Relaxed structures: La0.5Y0.5ScO3/PbHf0.5Ti0.5O3 on La0.5Y0.5ScO3(001)

Each layer is strained to the substrate's lattice, and an alloy is one ordered cell. In a superlattice, the layers' middles were held while the interfaces relaxed.

Bulk La0.5Y0.5ScO3, strained in its (001) plane, started from a⁻a⁻c⁻ tilts (La0.5Y0.5ScO3), relaxed in r2SCAN:
{"group": "Pmma", "cell": {"a": 8.091, "b": 5.653, "c": 5.653}, "sites": [["La", "2f", 0.25, 0.5, 0.5163], ["O", "2e", 0.25, 0, 0.3647], ["O", "2f", 0.25, 0.5, 0.1082], ["O", "8l", 0.0698, 0.2446, 0.754], ["Sc", "2b", 0, 0.5, 0], ["Sc", "2c", 0, 0, 0.5], ["Y", "2e", 0.25, 0, 0.9667]]}

Bulk PbHf0.5Ti0.5O3, strained in its (001) plane, started from a⁻a⁻c⁺ tilts (PbHf0.5Ti0.5O3), relaxed in r2SCAN:
{"group": "P2_1/c", "cell": {"a": 5.653, "b": 5.653, "c": 9.866, "beta": 124.92}, "sites": [["Hf", "2a", 0, 0, 0], ["O", "4e", 0.2117, 0.0029, 0.2564], ["O", "4e", 0.2559, 0.7189, 0.0229], ["O", "4e", 0.3042, 0.2321, 0.0222], ["Pb", "4e", 0.2516, 0.0078, 0.7505], ["Ti", "2d", 0.5, 0, 0.5]]}

Bulk PbHf0.5Ti0.5O3, strained in its (001) plane, started from a⁻a⁻c⁻ tilts (PbHf0.5Ti0.5O3), relaxed in r2SCAN:
{"group": "P-1", "cell": {"a": 5.653, "b": 5.653, "c": 5.681, "alpha": 119.52, "beta": 119.83, "gamma": 90.0}, "sites": [["Hf", "1a", 0, 0, 0], ["O", "2i", 0.226, 0.2931, 0.0051], ["O", "2i", 0.2303, 0.2796, 0.5125], ["O", "2i", 0.3089, 0.7945, 0.0398], ["Pb", "2i", 0.243, 0.7415, 0.4955], ["Ti", "1e", 0.5, 0.5, 0]]}

A superlattice of the two layers (6 Hf, 5 La, 72 O, 13 Pb, 11 Sc, 7 Ti and 6 Y atoms), relaxed in r2SCAN:
120
Lattice="5.653 0 0 0 5.653 0 -0.0057 -0.1766 48.41" pbc="T T T"
Ti 2.75 2.8 0.045
Sc 0.008 5.595 0.012
O 4.034 1.369 0.428
O 4.416 4.021 0.506
O 0.491 0.307 2.009
Y 5.563 2.548 1.951
O 2.194 2.966 1.976
La 2.852 5.44 1.981
O 4.565 3.923 3.471
O 3.964 1.149 3.579
Sc 5.643 0.008 4.006
Sc 2.855 2.844 4.01
O 1.71 4.538 4.396
O 1.116 1.743 4.514
La 2.772 0.267 6.005
O 3.541 2.673 6.009
Y 0.094 3.11 6.009
O 5.099 5.331 6.008
O 1.106 1.729 7.497
O 1.685 4.513 7.582
Sc 0 0 8.017
Sc 2.826 2.826 8.017
O 3.968 1.14 8.452
O 4.547 3.924 8.537
O 0.558 0.32 10.021
Y 5.563 2.54 10.021
O 2.115 2.988 10.021
La 2.877 5.392 10.021
O 4.547 3.924 11.506
O 3.968 1.14 11.591
Sc 0 0 12.026
Sc 2.826 2.826 12.026
O 1.106 1.729 12.546
O 1.685 4.513 12.461
La 2.776 0.261 14.03
O 3.538 2.665 14.03
Y 0.09 3.113 14.03
O 5.095 5.333 14.03
O 1.107 1.717 15.503
O 1.678 4.504 15.601
Sc 5.648 0.001 16.042
Sc 2.819 2.817 16.043
O 3.949 1.122 16.463
O 4.535 3.92 16.594
O 0.551 0.314 18.046
O 2.108 2.975 18.05
La 2.87 5.377 18.046
Y 5.542 2.544 18.104
O 3.977 1.181 19.566
O 4.497 3.94 19.6
Sc 5.639 0.015 20.04
Sc 2.777 2.787 20.053
O 1.004 1.78 20.508
O 1.6 4.448 20.46
Pb 2.762 0.133 22.028
Y 0.092 3.141 22.011
O 3.432 2.804 22.138
O 5.217 5.372 22.088
O 1.157 1.695 23.622
O 1.518 4.291 23.727
Ti 2.911 2.889 23.983
Hf 5.639 0.1 24.053
O 3.972 1.26 24.303
O 4.326 4.043 24.32
O 2.521 2.738 26.028
Pb 0.055 2.997 26.12
O 0.234 5.531 26.126
Pb 2.9 0.122 26.156
O 4.318 1.36 27.932
O 4.194 4.294 28
Ti 0.03 0.01 28.122
Hf 2.82 2.829 28.094
O 1.473 1.196 28.249
O 1.227 4.088 28.285
O 5.448 -0.033 30.107
Pb 2.896 0.08 30.153
O 2.981 2.626 30.2
Pb -0.001 2.879 30.177
O 1.632 4.312 32.026
Hf -0.002 -0.068 32.187
O 1.261 1.575 32.166
Ti 2.824 2.759 32.187
O 4.387 3.942 32.207
O 4.017 1.205 32.348
Pb 2.797 -0.117 34.233
Pb 0.024 2.781 34.197
O 2.677 2.877 34.164
O 0.144 5.439 34.265
O 4.457 1.458 36.081
Ti -0.003 -0.095 36.243
Hf 2.823 2.731 36.243
O 4.087 4.374 36.222
O 1.56 1.089 36.263
O 1.189 4.004 36.404
O 5.503 0.024 38.22
Pb 2.85 -0.073 38.252
O 2.969 2.586 38.321
Pb 5.623 2.682 38.289
O 1.256 1.54 40.228
O 1.644 4.288 40.16
Ti 2.815 2.666 40.307
O 4.354 3.926 40.343
Hf 5.646 5.49 40.306
O 4.039 1.191 40.474
O 2.637 2.826 42.294
Pb 2.74 5.334 42.321
O 0.233 -0.056 42.377
Pb 5.646 2.469 42.35
O 4.268 1.253 44.192
O 4.323 4.14 44.242
Hf 2.83 2.651 44.378
Ti 5.613 5.46 44.405
O 1.286 1.379 44.507
O 1.487 4.284 44.535
O 5.451 -0.01 46.341
Pb 5.639 2.455 46.363
Pb 2.74 5.353 46.37
O 3.06 2.765 46.489
O 1.222 1.569 48.25
O 1.741 4.337 48.266
